Relaxed surfaces of ZnHg2Cd2Se5 (C2)

Miller indices refer to the conventional cell with roughly a = 13.5 Å, b = 6.0 Å, c = 9.5 Å, beta = 135.0°. A slab's termination, or an adsorbate's site, needn't be the most stable one. Unless it was free, the lattice is the bulk crystal's, which may come from another functional.

A (10-1) slab (6 Cd, 6 Hg, 15 Se and 3 Zn atoms), relaxed in r2SCAN+rVV10:
30
Lattice="6.0326 0 0 0 9.5056 0 0 0 29.4762" pbc="T T F"
Se 1.829 3.722 8.133
Hg 6.028 5.32 8.44
Se 4.185 6.792 9.091
Cd 0.428 2.049 9.616
Se 1.616 9.296 9.718
Zn 3.048 4.816 10.027
Se 4.361 2.891 10.89
Cd 5.967 7.669 10.917
Hg 2.834 0.73 11.822
Se 1.542 5.669 11.791
Hg 5.983 3.788 12.819
Se 4.61 8.612 12.958
Se 1.404 1.788 13.83
Cd 2.966 6.709 13.769
Zn 6.019 0.007 14.738
Se 4.446 4.759 14.738
Se 1.404 7.731 15.646
Cd 2.966 2.81 15.707
Se 4.61 0.907 16.518
Hg 5.983 5.731 16.657
Se 1.542 3.85 17.685
Hg 2.834 8.789 17.654
Cd 5.967 1.85 18.559
Se 4.361 6.628 18.586
Zn 3.048 4.703 19.45
Se 1.616 0.223 19.758
Cd 0.428 7.47 19.86
Se 4.185 2.727 20.385
Hg 6.028 4.199 21.037
Se 1.829 5.797 21.343

A (10-2) slab (10 Cd, 10 Hg, 25 Se and 5 Zn atoms), relaxed in r2SCAN+rVV10:
50
Lattice="6.0326 0 0 0 21.2524 0 0 0 23.1133" pbc="T T F"
Se 4.505 4.265 7.019
Se 4.393 12.88 7.046
Se 4.498 16.776 7.146
Se 4.619 21.249 7.057
Se 4.712 8.495 7.258
Cd 3.332 2.1 7.805
Hg 3.361 10.627 7.826
Hg 3.453 19.06 7.757
Cd 3.316 6.407 7.863
Zn 3.312 14.846 7.865
Hg 5.858 12.72 9.216
Hg 5.779 4.239 9.311
Cd 5.91 0.029 9.358
Zn 5.919 8.486 9.361
Se 1.304 10.503 9.445
Se 1.505 14.824 9.398
Cd 5.916 16.92 9.357
Se 1.375 19.101 9.381
Se 1.28 6.457 9.457
Se 1.451 2.155 9.572
Se 4.565 8.501 11.444
Se 4.34 0.13 11.524
Cd 2.951 10.614 11.506
Hg 2.915 19.107 11.543
Zn 2.885 2.124 11.557
Se 4.34 4.118 11.59
Hg 2.915 6.394 11.571
Se 4.498 12.75 11.557
Cd 2.951 14.886 11.607
Se 4.565 17 11.669
Se 1.451 2.093 13.541
Se 1.375 6.4 13.733
Se 1.505 10.676 13.715
Se 1.304 14.997 13.668
Se 1.28 19.043 13.657
Hg 5.779 0.009 13.803
Cd 5.91 4.219 13.755
Cd 5.916 8.58 13.756
Zn 5.919 17.014 13.752
Hg 5.858 12.78 13.897
Zn 3.312 10.654 15.249
Cd 3.332 2.147 15.308
Hg 3.361 14.873 15.288
Cd 3.316 19.094 15.251
Hg 3.453 6.441 15.356
Se 4.712 17.005 15.855
Se 4.498 8.724 15.968
Se 4.619 4.251 16.057
Se 4.393 12.62 16.067
Se 4.505 21.235 16.094

A (30-1) slab (10 Cd, 10 Hg, 25 Se and 5 Zn atoms), relaxed in r2SCAN+rVV10:
50
Lattice="6.0326 0 0 0 21.2743 0 0 0 23.1167" pbc="T T F"
Se 1.448 4.196 7.042
Se 1.467 8.495 7.037
Se 1.592 17.161 7.136
Se 1.586 21.102 7.11
Se 1.333 12.83 7.238
Cd 2.705 2.062 7.791
Hg 2.686 6.347 7.818
Hg 2.64 10.664 7.812
Cd 2.688 14.938 7.859
Zn 2.693 19.131 7.874
Cd 0.124 8.5 9.307
Zn 0.107 12.763 9.325
Cd 0.1 17.053 9.297
Hg 0.181 21.242 9.315
Hg 0.268 4.279 9.387
Se 4.734 10.74 9.389
Se 4.748 14.792 9.424
Se 4.52 19.146 9.4
Se 4.653 2.137 9.482
Se 4.592 6.375 9.582
Se 1.456 12.704 11.412
Se 1.711 8.389 11.477
Cd 3.135 10.643 11.487
Hg 3.055 14.839 11.487
Cd 3.135 2.121 11.629
Se 1.711 4.375 11.64
Zn 3.145 6.382 11.558
Se 1.519 17.019 11.558
Hg 3.055 19.199 11.63
Se 1.456 0.06 11.705
Se 4.592 6.389 13.535
Se 4.653 10.627 13.635
Se 4.734 2.024 13.727
Hg 0.268 8.484 13.729
Se 4.52 14.892 13.717
Se 4.748 19.246 13.692
Zn 0.107 0 13.792
Cd 0.124 4.264 13.809
Hg 0.181 12.796 13.801
Cd 0.1 16.985 13.82
Zn 2.693 14.907 15.243
Hg 2.64 2.1 15.305
Hg 2.686 6.416 15.299
Cd 2.705 10.702 15.326
Cd 2.688 19.101 15.258
Se 1.333 21.208 15.879
Se 1.586 12.936 16.006
Se 1.592 16.877 15.981
Se 1.467 4.269 16.08
Se 1.448 8.568 16.075

A (42-3) slab (10 Cd, 10 Hg, 25 Se and 5 Zn atoms), relaxed in r2SCAN+rVV10 with the first 10 atoms held:
50
Lattice="7.3718 0 0 -2.4255 17.3732 0 0 0 23.1939" pbc="T T F"
Se 2.422 6.114 11.449
Se -0.038 2.447 11.605
Hg 2.422 3.45 11.643
Cd 4.906 6.988 11.591
Cd 0.043 10.39 11.624
Se 0.017 13.021 11.593
Hg 2.521 13.919 11.56
Se 2.633 16.574 11.632
Zn 4.945 17.371 11.602
Se 4.884 9.624 11.744
Se -0.085 2.642 7.006
Se 4.888 9.627 7.078
Se 0.106 13.181 7.189
Se 2.336 16.346 7.192
Se 2.293 6.224 7.304
Hg 6.945 0.204 7.82
Hg -0.249 10.714 7.847
Cd 2.109 3.713 7.866
Cd 4.623 7.178 7.872
Zn 2.18 14.085 7.929
Hg 6.284 3.426 9.305
Zn 1.266 6.921 9.385
Hg 3.79 10.281 9.369
Se 3.719 12.994 9.366
Cd -1.17 13.925 9.373
Cd 1.302 17.29 9.422
Se 3.749 2.563 9.489
Se 6.316 6.106 9.514
Se 1.265 9.377 9.522
Se -1.238 16.555 9.627
Se -1.211 16.509 13.556
Se 6.18 6.084 13.701
Se 1.412 9.573 13.745
Se 3.756 12.875 13.692
Se 3.709 2.634 13.831
Cd 6.241 3.459 13.839
Hg 1.367 6.878 13.805
Zn 3.725 10.419 13.802
Cd 1.287 17.344 13.828
Hg -1.108 13.846 13.912
Hg 7.045 0.303 15.335
Zn 2.174 3.687 15.308
Cd -0.297 10.679 15.343
Hg 4.497 7.215 15.368
Cd 2.209 14.093 15.361
Se 4.736 9.727 15.901
Se 0.117 2.754 16.048
Se 2.351 5.946 16.064
Se 2.406 16.565 16.078
Se -0.042 13.112 16.185

A (221) slab (10 Cd, 10 Hg, 25 Se and 5 Zn atoms), relaxed in r2SCAN+rVV10 with the first 10 atoms held:
50
Lattice="7.3675 0 0 -2.4374 17.3852 0 0 0 23.1551" pbc="T T F"
Se -0.044 13.142 11.449
Se 0.171 2.65 11.53
Cd 4.893 6.952 11.542
Hg 2.523 13.874 11.55
Cd 0.044 0.016 11.597
Zn 2.471 3.488 11.564
Se 2.457 5.934 11.595
Hg -0.017 10.488 11.578
Se 2.49 16.534 11.555
Se 4.851 9.594 11.706
Se -0.019 2.688 7.037
Se 2.618 6.194 7.065
Se 4.809 9.466 7.148
Se 2.376 16.639 7.053
Se -0.168 13.155 7.268
Hg 7.091 0.22 7.827
Cd 2.209 3.753 7.815
Zn 4.644 7.199 7.84
Cd -0.371 10.642 7.832
Hg 2.139 14.185 7.848
Hg 6.23 3.457 9.29
Hg 1.391 6.86 9.289
Zn -1.162 13.892 9.348
Cd 1.283 17.371 9.328
Se 6.151 6.149 9.361
Cd 3.776 10.392 9.383
Se 3.894 13.041 9.414
Se 1.287 9.53 9.47
Se -1.16 16.354 9.495
Se 3.69 2.625 9.609
Se 3.681 2.665 13.534
Se 6.175 6.06 13.673
Se 1.431 9.568 13.651
Se 3.755 12.865 13.677
Hg 6.268 3.384 13.806
Cd 1.295 6.923 13.816
Zn 3.745 10.402 13.775
Cd -1.166 13.891 13.766
Se -1.212 16.546 13.798
Hg 3.791 0.019 13.857
Zn 7.069 0.212 15.296
Cd 2.099 3.66 15.324
Hg 4.495 7.204 15.315
Hg -0.283 10.7 15.251
Cd 2.22 14.158 15.314
Se 4.763 9.725 15.869
Se -0.089 2.463 16.046
Se -0.044 13.164 16.028
Se 2.588 16.618 16.034
Se 2.299 6.109 16.114
